Relaxed structures from a DFT study of the reaction Si-O + HCl → Si-Cl + H-O of one molecule with one Si-O bond in fluorosilicate glass (SiOF) with 7% F (modelled as Si36F8O68)

They can include metastable forms, forms that only their symmetry keeps from distorting, and reference structures, such as a clean host or a free molecule. Many lattices were held, and may come from another functional. Learned potentials proposed many of the starting structures, and made any amorphous part.

A cell of the film with the gas or its products, at a minimum along the reaction's path (1 Cl, 8 F, 1 H, 68 O and 36 Si atoms), relaxed in r2SCAN+rVV10:
114
Lattice="11.5914 -0.0916 -0.1831 -0.0939 12.4355 0.1593 -0.1826 0.161 11.8605" pbc="T T T"
O 10.273 3.276 0.002
O 4.637 0.004 0.119
O 10.943 0.702 0.135
F 5.455 7.656 0.071
O 2.563 8.24 0.227
Si 1.168 7.41 0.283
Si 8.923 4.043 0.434
O 1.531 5.882 0.652
Si 7.37 10.871 0.699
O 8.878 11.413 0.721
Si 10.483 11.623 0.704
O 7.833 2.949 0.936
Si 2.968 5.197 0.88
O 7.373 9.27 0.867
Si 6.244 2.94 1.178
Si 6.489 7.979 1.219
O 7.461 6.712 1.298
O 2.695 3.708 1.429
O 0.249 8.063 1.422
Si 5.254 0.116 1.62
O 9.317 4.997 1.665
O 5.824 1.597 1.924
O 6.41 11.511 1.86
F 3.747 6.025 1.987
F 5.879 4.174 2.114
O 11.086 11.366 2.172
F 0.946 2.024 2.344
Si 8.606 6.276 2.352
O 9.686 7.43 2.563
O 5.714 8.203 2.607
Si 11.24 7.787 2.723
Si 2.029 3.098 2.763
O 3.982 12.332 2.871
O 3.221 2.351 3.545
O 1.299 4.227 3.633
O 11.267 9.159 3.553
Si 10.748 10.682 3.591
O 0.487 6.742 3.69
O 7.96 6.077 3.815
H 7.152 5.554 3.912
O 9.151 10.839 3.854
Si 3.598 0.842 3.962
Si 5.474 7.918 4.161
O 10.485 4.81 4.418
Si 0.457 5.326 4.458
F 5.409 6.356 4.457
O 4.036 8.495 4.571
O 2.284 0.238 4.651
O 6.833 11.794 4.814
O 4.824 0.871 5.008
Cl 7.643 3.486 4.953
O -0.09 11.479 5.019
O 6.635 8.596 5.052
Si 8.376 11.438 5.146
O 2.098 10.085 5.279
O 9.239 0.331 5.466
Si 9.487 4.191 5.533
Si 1.412 11.507 5.597
Si 3.541 9.521 5.707
O 4.591 10.743 5.804
Si 5.543 12.041 5.755
O 1.152 5.49 5.907
O 10.188 2.819 5.981
O 8.329 10.264 6.272
Si 7.496 8.886 6.383
Si 9.842 1.354 6.551
O 8.507 7.682 6.652
O 9.349 5.219 6.758
O 11.271 0.892 7.068
O 3.409 8.765 7.114
O 2.65 3.705 7.195
O 1.507 11.768 7.198
Si 1.87 5.112 7.292
O 6.011 12.362 7.266
Si 8.979 6.513 7.645
F 6.492 9.018 7.603
O 8.748 1.43 7.72
O 4.438 1.831 7.74
O 2.89 6.268 7.785
Si 0.915 0.4 8.063
Si 2.663 7.83 8.179
O 1.056 8.056 8.198
Si 5.434 0.715 8.341
Si 3.135 2.609 8.287
F 0.734 4.962 8.396
O 1.966 1.528 8.521
O 10.251 7.02 8.483
O 7.785 6.182 8.684
O 7.88 3.613 8.88
Si 8.053 2.022 9.027
O 6.592 1.387 9.232
Si -0.193 8.068 9.231
O 10.9 9.517 9.207
O 0.198 12.131 9.528
O 4.522 12.165 9.495
Si 7.349 4.949 9.619
O 3.263 8.202 9.628
O 3.547 3.371 9.654
O 5.734 4.944 9.757
F -0.144 2.463 10.161
O 8.952 1.652 10.31
Si 0.139 10.707 10.261
O 1.672 10.209 10.374
Si 4.549 4.219 10.588
O 0.25 7.564 10.708
Si 2.899 9.245 10.812
Si 10.323 2.068 11.048
Si 4.867 11.592 10.962
O 8.084 5.031 11.064
O 6.474 11.401 11.142
O 4.152 10.169 11.181
O 3.667 5.305 11.398
O 11.004 10.783 11.507
O 5.26 3.228 11.654

A cell of the film after the reaction (1 Cl, 8 F, 1 H, 68 O and 36 Si atoms), relaxed in r2SCAN+rVV10:
114
Lattice="11.5914 -0.0916 -0.1831 -0.0939 12.4355 0.1593 -0.1826 0.161 11.8605" pbc="T T T"
O 10.258 3.285 -0.024
O 4.63 -0.004 0.13
O 10.937 0.713 0.141
F 5.474 7.652 0.057
O 2.586 8.207 0.223
Si 1.177 7.402 0.282
Si 8.906 4.035 0.425
O 1.517 5.87 0.66
Si 7.37 10.874 0.707
O 8.876 11.42 0.727
Si 10.481 11.633 0.707
O 7.82 2.914 0.877
Si 2.955 5.188 0.886
O 7.377 9.272 0.873
Si 6.236 2.93 1.155
Si 6.491 7.98 1.219
O 7.458 6.712 1.316
O 2.689 3.696 1.43
O 0.274 8.081 1.419
Si 5.25 0.113 1.629
O 9.274 4.952 1.692
O 5.816 1.598 1.921
O 6.409 11.511 1.869
F 3.735 6.011 1.997
F 5.904 4.174 2.088
O 11.083 11.379 2.176
F 0.938 2.021 2.362
Si 8.605 6.264 2.361
O 9.712 7.399 2.527
O 5.697 8.211 2.596
Si 11.254 7.788 2.712
Si 2.026 3.094 2.77
O 3.982 12.331 2.884
O 11.25 9.159 3.543
O 3.218 2.35 3.554
O 1.302 4.233 3.633
Si 10.739 10.683 3.587
O 0.511 6.755 3.688
O 7.98 6.113 3.839
O 9.14 10.836 3.847
Si 3.593 0.841 3.973
H 7.163 5.608 3.963
Si 5.467 7.918 4.149
O 10.496 4.837 4.423
F 5.414 6.351 4.434
Si 0.47 5.34 4.457
O 4.029 8.486 4.571
O 2.275 0.237 4.655
O 6.83 11.799 4.822
Cl 7.659 3.504 4.934
O 4.816 0.869 5.024
O 6.63 8.591 5.042
O -0.1 11.473 5.019
Si 8.372 11.432 5.145
O 2.093 10.084 5.282
O 9.247 0.319 5.462
Si 9.502 4.194 5.527
Si 1.401 11.505 5.597
Si 3.537 9.518 5.703
O 4.589 10.737 5.797
Si 5.538 12.038 5.763
O 10.21 2.811 5.94
O 1.167 5.501 5.905
O 8.326 10.252 6.265
Si 7.494 8.873 6.374
Si 9.832 1.362 6.536
O 8.504 7.666 6.641
O 9.36 5.202 6.772
O 11.233 0.894 7.118
O 3.407 8.764 7.111
O 2.668 3.708 7.175
O 1.481 11.773 7.196
Si 1.883 5.112 7.287
O 6.003 12.349 7.277
Si 8.982 6.506 7.644
F 6.49 9.003 7.594
O 8.699 1.486 7.663
O 4.45 1.834 7.754
O 2.898 6.267 7.79
Si 0.906 0.405 8.071
Si 2.667 7.828 8.179
O 1.06 8.054 8.201
Si 3.139 2.614 8.277
Si 5.438 0.71 8.354
F 0.745 4.949 8.388
O 1.964 1.538 8.497
O 10.25 7.028 8.48
O 7.784 6.185 8.683
O 7.86 3.62 8.911
Si 8.052 2.03 9.014
O 6.605 1.372 9.243
Si -0.19 8.069 9.233
O 10.91 9.521 9.214
O 4.52 12.164 9.507
O 3.532 3.391 9.641
Si 7.338 4.967 9.633
O 3.275 8.204 9.623
O 0.228 12.132 9.55
O 5.723 4.964 9.77
O 9.006 1.638 10.249
F -0.086 2.474 10.194
Si 0.148 10.706 10.275
O 1.675 10.193 10.4
Si 4.533 4.228 10.586
O 0.254 7.559 10.708
Si 2.911 9.232 10.818
Si 10.342 2.074 11.036
Si 4.865 11.588 10.973
O 8.072 5.061 11.077
O 4.16 10.159 11.188
O 6.472 11.404 11.151
O 3.651 5.309 11.403
O 11.002 10.79 11.514
O 5.231 3.221 11.644

A cell of the film with the gas or its products, at a minimum along the reaction's path (1 Cl, 8 F, 1 H, 68 O and 36 Si atoms), relaxed in r2SCAN+rVV10:
114
Lattice="11.8931 -0.1358 -0.2051 -0.1372 11.8298 0.1637 -0.206 0.1629 12.0272" pbc="T T T"
F 10.058 0.421 -0.056
O 5.869 3.28 0.02
O 11.077 3.767 0.183
Si 0.622 3.218 0.661
O 0.44 1.619 0.82
O 7.154 7.918 0.774
F 3.16 11.77 0.79
H 8.308 10.62 1.074
O 6.091 5.568 1.309
O 2.311 7.034 1.305
Si 5.558 4.043 1.41
O 3.968 4.005 1.745
Si 6.569 6.974 1.942
O 1.281 3.889 1.954
Cl 8.555 10.462 2.331
Si 3.334 11.442 2.321
O 4.254 10.123 2.455
O 6.378 3.284 2.574
O 5.272 7.691 2.571
Si 2.677 4.081 2.737
F 9.82 2.079 2.837
O 4.17 0.888 2.864
Si 2.075 6.964 2.899
O 1.89 11.168 2.958
O 11.593 0.278 3.09
O 7.695 6.742 3.081
O 0.5 7.138 3.209
Si 4.387 8.78 3.348
O 2.626 5.538 3.436
O 11.721 9.525 3.362
O 2.92 8.151 3.618
O 2.727 2.896 3.836
Si 10.536 1.163 3.907
Si 11.561 8.03 3.936
Si 0.566 11.053 3.86
O 10.01 7.62 3.984
Si 6.518 2.96 4.136
Si 3.813 1.752 4.197
O 7.553 1.767 4.366
Si 8.48 7.322 4.375
O 9.509 0.191 4.713
O 5.108 2.508 4.761
O 5.091 9.128 4.76
O 7.003 4.274 4.922
O 7.732 8.648 4.899
O 11.277 2.117 4.958
O 6.84 11.077 5.028
Si 7.982 0.463 5.182
O 3.289 0.745 5.319
Si 6.506 9.551 5.397
O 0.929 11.21 5.439
O 8.458 6.279 5.618
O 0.368 8.139 5.59
F 9.458 3.906 5.717
Si 8.137 4.746 5.954
Si 2.029 0.294 6.214
O 0.559 4.139 6.513
Si 0.056 2.602 6.574
O 7.907 0.728 6.773
O 1.314 1.615 6.785
F 6.358 9.401 6.966
Si 0.214 8.093 7.18
O 10.714 8.703 7.366
O 7.693 4.435 7.464
O 2.671 5.439 7.485
O 10.949 2.27 7.62
Si 1.066 5.17 7.634
O 0.227 6.542 7.607
O 2.456 11.268 7.602
F 11.293 11.188 7.76
O 1.436 8.837 7.927
O 5.17 4.695 8.142
Si 8.219 0.06 8.2
O 8.864 10.468 8.168
Si 10.388 9.975 8.292
Si 3.849 5.495 8.603
Si 2.268 10.051 8.615
Si 6.674 4.527 8.708
F 9.36 6.726 8.653
O 4.275 7.017 8.874
O 3.732 9.535 9.026
O 9.122 1.072 9.061
Si 10.41 2.045 9.106
O 0.83 4.492 9.093
O 6.722 11.644 9.195
O 6.753 3.208 9.641
O 7.112 5.821 9.597
O 9.965 3.456 9.765
O 10.824 9.699 9.821
Si 4.201 8.262 9.888
O 1.477 10.514 9.948
O 3.268 4.854 9.988
Si 8.498 6.576 9.969
O 11.474 1.307 10.097
Si 1.706 4.773 10.424
O 8.209 8.055 10.533
O 5.637 8.521 10.53
Si 6.391 11.616 10.773
Si 0.281 10.033 10.916
F 4.847 11.34 10.947
O 9.335 5.686 11.022
O 1.231 6.181 11.068
O 3.153 7.978 11.084
Si 6.893 2.798 11.212
Si 9.62 4.102 11.214
O 6.87 1.182 11.33
Si 6.991 8.75 11.344
O 1.449 3.589 11.461
O 7.205 10.371 11.46
Si 11.393 0.673 11.591
O 0.66 8.663 11.671
O 8.291 3.379 11.796
Si 1.786 7.512 11.792
O -0.007 11.167 12.027

A cell of the film with the gas or its products, at a minimum along the reaction's path (1 Cl, 8 F, 1 H, 68 O and 36 Si atoms), relaxed in r2SCAN+rVV10:
114
Lattice="11.8931 -0.1358 -0.2051 -0.1372 11.8298 0.1637 -0.206 0.1629 12.0272" pbc="T T T"
F 9.995 0.38 -0.08
O 5.754 3.331 -0.022
H 8.124 10.706 0.113
O 10.979 3.832 0.218
O 6.814 7.574 0.571
Si 0.516 3.277 0.716
O 0.333 1.674 0.797
F 3.099 11.641 0.848
Cl 9.182 9.054 0.856
Si 5.398 3.908 1.446
O 2.451 7.03 1.401
O 5.877 5.427 1.573
O 3.806 3.831 1.76
Si 6.497 6.85 1.961
O 1.134 3.845 2.082
Si 3.285 11.351 2.386
O 6.236 3.03 2.516
O 4.25 10.068 2.535
O 5.373 7.701 2.729
Si 2.568 4.005 2.807
O 4.075 0.837 2.895
F 9.918 2.18 2.853
O 7.779 6.67 2.937
Si 2.13 6.94 2.978
O 1.863 11.022 3.042
O 11.669 0.346 3.11
O 0.557 7.196 3.22
O 11.585 9.555 3.432
O 2.595 5.472 3.489
Si 4.424 8.752 3.465
O 2.99 8.071 3.764
Si 10.625 1.257 3.923
O 2.658 2.841 3.928
Si 0.52 11.037 3.923
O 10.053 7.493 4.007
Si 11.563 8.029 3.959
Si 6.452 2.884 4.099
Si 3.754 1.692 4.242
Si 8.487 7.27 4.264
O 7.578 1.794 4.397
O 9.576 0.257 4.659
O 7.754 8.643 4.675
O 5.079 2.412 4.791
O 6.908 4.275 4.768
O 6.941 11.074 4.838
O 5.122 9.171 4.864
O 11.354 2.196 4.995
Si 8.041 0.453 5.124
Si 6.615 9.57 5.308
O 3.245 0.679 5.362
O 8.321 6.28 5.544
O 0.855 11.204 5.509
F 9.37 3.919 5.572
O 0.389 8.175 5.607
Si 8.033 4.73 5.827
Si 1.992 0.256 6.279
Si 0.117 2.646 6.634
O 0.704 4.154 6.621
O 7.931 0.579 6.726
O 1.31 1.587 6.871
F 6.659 9.476 6.888
Si 0.21 8.117 7.197
O 7.596 4.368 7.33
O 10.73 8.77 7.374
O 10.941 2.355 7.629
O 0.148 6.559 7.594
O 2.446 11.22 7.641
Si 1.083 5.26 7.731
O 2.661 5.685 7.658
F 11.311 11.227 7.906
O 1.444 8.801 7.984
O 5.126 4.788 8.101
Si 8.225 0.042 8.204
Si 10.438 9.973 8.397
O 8.913 10.475 8.351
Si 6.639 4.562 8.612
F 9.418 6.722 8.582
Si 3.88 5.593 8.736
Si 2.3 10.004 8.663
O 9.042 1.168 9.009
O 3.774 9.504 9.044
Si 10.357 2.105 9.096
O 0.825 4.61 9.198
O 4.44 7.025 9.192
O 6.696 11.649 9.174
O 7.156 5.837 9.464
O 6.672 3.27 9.589
O 9.918 3.503 9.779
Si 8.512 6.618 9.873
O 10.924 9.598 9.887
O 3.302 4.798 10.043
Si 4.386 8.396 10.048
O 1.54 10.494 10.004
O 11.395 1.328 10.081
O 8.189 8.096 10.38
Si 1.747 4.863 10.506
O 5.818 8.9 10.553
Si 6.264 11.747 10.708
F 4.738 11.457 10.891
O 9.304 5.756 10.986
Si 0.354 10.036 10.997
O 1.438 6.342 11.081
Si 6.8 2.907 11.166
Si 9.553 4.176 11.21
O 6.786 1.284 11.273
O 3.365 8.17 11.297
Si 7.2 8.758 11.496
Si 11.337 0.696 11.573
O 1.387 3.734 11.575
O 7.146 10.585 11.583
O 8.193 3.48 11.765
O 0.817 8.749 11.843
Si 1.976 7.624 11.905
O 0.006 11.229 12.025

A cell of the film after the reaction (1 Cl, 8 F, 1 H, 68 O and 36 Si atoms), relaxed in r2SCAN+rVV10:
114
Lattice="11.8931 -0.1358 -0.2051 -0.1372 11.8298 0.1637 -0.206 0.1629 12.0272" pbc="T T T"
O 11.001 3.901 0.106
F 9.9 0.402 0.316
O 6.85 6.86 0.522
Si 0.507 3.291 0.645
O 0.286 1.698 0.729
F 3.029 11.312 0.859
Cl 7.771 9.449 1.275
Si 5.372 3.801 1.482
O 2.335 7.16 1.46
O 3.768 3.697 1.726
O 1.111 3.804 2.04
Si 6.559 6.592 2.097
O 6.23 2.654 2.238
O 5.811 5.183 2.173
Si 3.259 11.203 2.415
O 5.538 7.702 2.657
O 4.305 10.011 2.68
O 3.959 0.782 2.794
Si 2.543 3.94 2.778
F 9.97 2.292 2.979
O 7.933 6.557 2.953
Si 2.156 6.938 3.042
O 11.758 0.433 3.139
O 1.856 10.877 3.124
O 2.572 5.42 3.425
O 0.606 7.268 3.355
Si 4.576 8.656 3.516
O 11.511 9.631 3.559
Si 6.543 2.359 3.79
O 3.165 7.93 3.834
O 7.294 0.937 3.853
O 2.65 2.799 3.929
Si 10.731 1.343 3.993
Si 0.524 11.078 4
O 10.094 7.546 4.149
Si 11.6 8.1 4.079
Si 3.752 1.629 4.168
Si 8.663 6.857 4.367
O 7.386 3.531 4.503
O 5.143 2.309 4.592
O 9.69 0.34 4.714
Si 8.115 0.064 4.925
O 5.329 9.012 4.903
O 7.647 10.33 4.884
O 11.486 2.268 5.055
O 8.918 5.5 5.202
O 3.331 0.606 5.326
O 7.664 7.761 5.259
Si 6.818 9.098 5.51
O 0.859 11.314 5.581
Si 8.188 4.176 5.727
O 0.515 8.286 5.679
F 9.297 3.132 6.153
Si 2.072 0.338 6.298
O 7.674 0.494 6.413
O 0.714 4.32 6.642
Si 0.279 2.754 6.676
O 1.552 1.773 6.807
O 7.331 4.435 7.051
F 6.634 9.28 7.071
Si 0.233 8.282 7.258
O 10.789 9.038 7.277
O 2.582 5.938 7.708
O 0.055 6.724 7.654
O 2.422 11.331 7.73
O 11.264 2.366 7.77
Si 1.024 5.439 7.765
Si 8.068 0.185 7.945
F 11.261 11.447 7.948
O 5.07 5.115 8.036
O 1.467 8.896 8.107
O 8.832 10.648 8.177
Si 10.36 10.176 8.332
Si 6.607 4.835 8.427
O 8.938 1.402 8.538
F 9.483 7.358 8.649
O 6.667 0.156 8.762
Si 3.816 5.807 8.76
Si 2.265 10.145 8.786
Si 10.294 2.118 9.009
O 7.307 6.123 9.12
O 0.779 4.755 9.214
O 3.749 9.711 9.238
O 4.362 7.209 9.322
O 6.649 3.65 9.515
O 9.897 3.529 9.685
Si 8.57 6.84 9.823
O 10.781 9.734 9.83
O 3.27 4.917 10.018
O 1.419 10.605 10.089
O 10.983 1.188 10.155
Si 4.252 8.539 10.224
Si 6.595 0.2 10.38
Si 1.724 4.92 10.514
O 8.133 8.119 10.693
O 9.437 5.855 10.752
O 5.659 8.881 10.935
Si 0.186 10.088 10.998
O 7.725 11.116 10.951
F 5.049 11.489 11.006
O 6.723 1.631 11.094
Si 6.771 3.231 11.07
Si 9.589 4.283 11.081
O 1.372 6.338 11.199
O 3.148 8.313 11.373
O 1.4 3.716 11.514
Si 11.143 0.679 11.673
O 8.186 3.74 11.688
H 8.221 11.355 11.747
Si 6.958 8.406 11.755
O 0.578 8.739 11.794
O 5.555 3.861 11.945
Si 1.795 7.687 11.966
O -0.207 11.199 12.103

A cell of the film with the gas or its products, at a minimum along the reaction's path (1 Cl, 8 F, 1 H, 68 O and 36 Si atoms), relaxed in r2SCAN+rVV10:
114
Lattice="12.0532 0.0236 -0.2607 0.0233 12.0602 -0.1696 -0.2632 -0.1715 11.6149" pbc="T T T"
Si 4.141 11.349 -0.075
O 10.919 2.644 0.074
O 3.243 7.398 0.066
O 9.011 0.87 0.43
O 11.121 8.558 0.464
O 5.634 11.102 0.521
O 7.117 7.264 0.646
O 3.57 2.644 0.906
Si 4.744 3.761 1.07
O 3.2 0.084 1.159
Si 9.926 1.972 1.179
O 4.073 5.197 1.222
Si 3.404 6.633 1.471
O 8.903 3.038 1.828
Si 3 1.494 1.905
Si 10.716 8.473 2.021
Si 6.138 11.304 2.034
O 1.916 6.528 2.066
Si 7.898 7.09 2.05
O 1.448 1.702 2.244
O 8.424 5.568 2.151
O 9.159 8.084 2.163
F 7.51 10.548 2.213
O 10.868 1.323 2.299
O 5.593 3.359 2.404
O 4.35 7.394 2.548
O 6.329 0.805 2.551
O 11.618 7.326 2.726
O 10.998 9.931 2.664
Si 8.937 4.251 2.893
O 4.995 10.67 2.964
Si 0.257 1.38 3.283
O 3.9 1.556 3.275
Si 5.471 1.988 3.268
O 6.874 7.354 3.27
O 10.454 4.411 3.399
Si 0.988 6.64 3.371
Si 5.36 7.37 3.816
O 0.497 11.978 3.759
O 0.844 5.138 3.945
Si 11.555 10.785 3.918
O 8.02 3.92 4.186
O 2.777 9.869 4.218
Si 11.787 4.141 4.251
Si 4.37 10.116 4.327
O 0.211 2.58 4.374
O 1.694 7.526 4.523
O 6.098 2.218 4.74
O 5.094 8.712 4.681
O 10.307 11.444 4.699
O 5.098 6.128 4.835
O 8.664 1.466 4.93
Si 7.606 2.675 5.112
Si 1.75 9.014 5.149
O 0.319 9.746 5.125
F 7.484 10.159 5.495
O 4.622 11.192 5.493
Si 9.648 0.517 5.797
O 11.547 4.496 5.815
F 11.378 7.087 5.984
F 10.765 1.443 6.431
Si 4.825 5.936 6.42
F 7.627 3.101 6.632
O 3.713 4.756 6.653
Si 11.894 5.784 6.723
O 2.233 8.925 6.684
O 8.866 11.893 6.838
Si 7.703 10.785 6.937
O 4.238 7.275 7.09
Si 4.79 11.232 7.09
O 6.183 5.554 7.193
O 1.428 5.942 7.228
O 6.352 11.533 7.404
Si 3.441 8.538 7.683
O 3.819 0.344 7.823
Si 2.537 4.889 7.75
O 4.443 9.808 7.77
O 8.124 9.589 7.933
O 1.751 3.52 8.096
O 11.18 5.638 8.14
Cl 0.233 11.13 8.146
O 8.548 5.631 8.251
Si 6.986 5.357 8.575
H -0.162 0.239 8.696
F 3.216 5.388 9.098
Si 9.906 5.569 9.112
O 11.771 2.407 9.225
O 6.761 3.871 9.161
O 2.92 8.195 9.17
Si 3.669 1.031 9.272
O 4.595 2.355 9.303
Si 1.277 2.784 9.457
Si 8.479 9.763 9.51
O 2.14 1.444 9.599
O 9.33 1.57 9.624
O 6.543 6.4 9.72
O 10.034 9.427 9.789
O 8.116 11.294 9.847
O 9.923 4.176 9.91
Si 10.426 2.666 10.095
Si 5.936 2.841 10.071
O 10.001 6.793 10.164
F 0.186 8.079 10.181
O 4.121 -0.037 10.374
O 6.825 1.533 10.404
O 7.635 8.74 10.403
Si 8.227 0.749 10.506
Si 10.772 8.178 10.5
F 1.511 3.778 10.671
O 5.109 8.313 10.661
Si 3.501 8.357 10.67
Si 6.544 7.619 10.767
O 3.091 9.815 11.232
O 5.484 3.582 11.431

A cell of the film with the gas or its products, at a minimum along the reaction's path (1 Cl, 8 F, 1 H, 68 O and 36 Si atoms), relaxed in r2SCAN+rVV10:
114
Lattice="12.0532 0.0236 -0.2607 0.0233 12.0602 -0.1696 -0.2632 -0.1715 11.6149" pbc="T T T"
Si 4.132 11.354 -0.089
O 10.922 2.64 0.097
O 3.209 7.403 0.065
O 8.992 0.888 0.44
O 11.146 8.535 0.463
O 5.622 11.106 0.517
O 7.124 7.218 0.634
O 3.536 2.649 0.902
O 3.183 0.087 1.14
Si 4.709 3.766 1.067
Si 9.917 1.978 1.194
O 4.041 5.203 1.23
Si 3.379 6.642 1.471
O 8.901 3.052 1.842
Si 2.97 1.492 1.892
Si 7.894 7.088 2.049
Si 10.712 8.466 2.015
Si 6.109 11.306 2.036
O 1.892 6.546 2.07
O 9.15 8.095 2.137
O 1.417 1.686 2.234
O 8.428 5.576 2.205
F 7.477 10.548 2.234
O 10.843 1.322 2.326
O 5.56 3.357 2.399
O 4.331 7.406 2.54
O 6.297 0.805 2.557
O 11.591 7.314 2.742
O 11.004 9.922 2.658
Si 8.926 4.244 2.929
O 4.951 10.669 2.95
Si 0.241 1.376 3.294
O 3.863 1.553 3.266
Si 5.432 1.988 3.266
O 6.86 7.383 3.252
Si 0.966 6.634 3.376
O 10.435 4.396 3.458
Si 5.348 7.383 3.802
O 0.481 11.974 3.774
O 0.834 5.127 3.935
Si 11.536 10.78 3.921
O 7.994 3.893 4.205
O 2.758 9.861 4.244
Si 11.79 4.134 4.274
Si 4.351 10.12 4.326
O 0.217 2.576 4.386
O 1.665 7.517 4.535
O 6.047 2.217 4.742
O 5.081 8.719 4.676
O 10.277 11.426 4.692
O 5.096 6.135 4.817
O 8.597 1.421 4.938
Si 7.56 2.648 5.122
O 0.295 9.744 5.141
Si 1.724 9.004 5.159
F 7.464 10.106 5.529
O 4.613 11.205 5.481
Si 9.614 0.496 5.796
O 11.585 4.504 5.838
F 11.4 7.098 6.071
F 10.726 1.444 6.397
Si 4.831 5.941 6.402
F 7.578 3.064 6.645
O 3.728 4.754 6.642
O 2.184 8.907 6.708
O 8.857 11.857 6.846
Si -0.131 5.75 7.032
Si 7.685 10.762 6.958
O 4.225 7.278 7.065
Si 4.773 11.24 7.08
O 6.197 5.581 7.169
O 1.456 5.942 7.273
O 6.334 11.526 7.405
Si 3.43 8.528 7.676
O 4.411 9.811 7.746
O 3.801 0.349 7.815
Si 2.57 4.875 7.761
H 0.503 9.932 7.907
O 8.093 9.58 7.977
O 1.777 3.51 8.098
O 8.569 5.596 8.226
O 11.206 5.6 8.185
Cl 0.219 11.137 8.246
Si 6.998 5.374 8.552
F 3.278 5.366 9.098
Si 9.904 5.561 9.126
O 11.764 2.477 9.241
O 6.726 3.905 9.159
O 2.921 8.185 9.167
Si 3.654 1.037 9.267
O 4.583 2.36 9.288
Si 1.276 2.791 9.462
Si 8.456 9.792 9.549
O 2.13 1.444 9.613
O 9.318 1.606 9.642
O 6.592 6.453 9.675
O 10.013 9.459 9.825
O 8.096 11.329 9.849
O 9.9 4.2 9.974
Si 10.425 2.687 10.119
Si 5.912 2.863 10.066
O 9.974 6.82 10.139
F 0.157 8.105 10.137
O 4.121 -0.035 10.361
O 6.813 1.567 10.41
Si 8.214 0.782 10.514
Si 10.755 8.192 10.496
O 7.616 8.79 10.47
F 1.552 3.794 10.663
O 5.099 8.283 10.679
Si 3.495 8.35 10.671
Si 6.552 7.623 10.773
O 3.09 9.816 11.215
O 5.445 3.598 11.425

A cell of the film with the gas or its products, at a minimum along the reaction's path (1 Cl, 8 F, 1 H, 68 O and 36 Si atoms), relaxed in r2SCAN+rVV10:
114
Lattice="12.0532 0.0236 -0.2607 0.0233 12.0602 -0.1696 -0.2632 -0.1715 11.6149" pbc="T T T"
Si 4.122 11.489 -0.197
O 3.113 7.621 0.179
O 11.267 8.608 0.497
O 5.571 11.206 0.483
O 8.798 0.972 0.644
O 10.512 2.994 0.639
O 7.272 7.016 0.578
O 3.218 2.798 0.939
O 3.11 0.179 1.012
Si 4.52 3.78 0.977
O 4.042 5.303 0.972
Si 3.354 6.67 1.457
Si 9.601 2.022 1.569
Si 2.771 1.523 1.845
Si 10.764 8.433 2.018
Si 5.981 11.376 2.028
O 1.905 6.392 2.095
Si 7.91 7.066 2.065
O 9.221 7.991 2.059
O 1.207 1.535 2.211
O 8.509 2.923 2.341
O 5.342 3.416 2.344
F 7.347 10.635 2.286
O 10.626 1.257 2.547
O 8.225 5.555 2.545
O 6.133 0.875 2.557
O 4.315 7.328 2.578
O 11.613 7.258 2.723
O 10.989 9.855 2.749
O 4.785 10.723 2.893
O 6.851 7.699 3.097
O 3.68 1.593 3.219
Si 5.249 2.056 3.227
Si 8.741 4.229 3.276
Si 0.095 1.315 3.368
Si 0.972 6.58 3.392
O 10.325 4.342 3.524
Si 5.404 7.492 3.761
O 0.367 11.945 3.904
O 0.754 5.111 4.021
Si 11.462 10.713 4.032
Si 11.701 4.099 4.321
Si 4.275 10.188 4.318
O 0.184 2.567 4.386
O 2.681 9.943 4.372
O 1.701 7.541 4.463
O 5.014 8.791 4.634
O 5.838 2.312 4.709
O 7.956 3.909 4.662
O 10.14 11.321 4.742
O 5.441 6.263 4.81
O 8.287 1.262 5.009
Si 1.694 8.964 5.226
Si 7.334 2.552 5.282
O 0.251 9.699 5.262
O 4.663 11.26 5.453
F 7.422 9.988 5.72
Si 9.438 0.42 5.789
O 11.436 4.435 5.879
F 11.76 7.002 6.068
F 10.537 1.467 6.227
H 3.032 2.392 6.249
Si 5.164 6.026 6.386
O 4.168 4.761 6.493
O 2.219 8.715 6.735
F 7.208 2.732 6.848
O 2.424 2.877 6.82
O 8.831 11.802 6.939
Si 0.042 5.586 7.022
O 1.642 5.43 7.051
O 4.443 7.285 7.075
Si 7.636 10.733 7.106
Si 4.748 11.241 7.063
O 6.535 5.686 7.161
Si 2.833 4.365 7.289
O 6.286 11.54 7.477
O 3.724 0.333 7.748
Si 3.509 8.445 7.674
O 4.367 9.818 7.717
F 0.154 2.698 8.215
O 11.466 5.666 8.224
O 8.009 9.602 8.19
O 8.824 5.457 8.389
Si 7.222 5.474 8.605
Cl 0.152 11.858 8.627
F 3.096 4.464 8.855
O 4.801 2.352 8.975
Si 3.713 1.175 9.126
Si 10.207 5.552 9.212
O 3.092 8.036 9.181
Si 0.673 1.674 9.306
O 6.75 4.107 9.316
O 2.255 1.758 9.464
O 6.834 6.71 9.562
Si 8.484 9.865 9.723
O 10.047 9.496 9.889
O 9.492 1.72 9.986
Si 5.94 2.897 9.985
O 8.231 11.432 9.964
O 10.384 4.242 10.114
O 10.19 6.86 10.166
F 0.281 8.308 10.165
O 4.144 0.19 10.321
O 6.909 1.661 10.339
Si 10.883 8.273 10.527
Si 8.269 0.88 10.657
O -0.019 2.15 10.682
Si 10.543 2.756 10.671
Si 3.557 8.387 10.692
O 7.641 8.942 10.735
Si 6.658 7.662 10.842
O 5.148 8.197 10.864
O 3.177 9.932 10.982
O 5.229 3.388 11.342
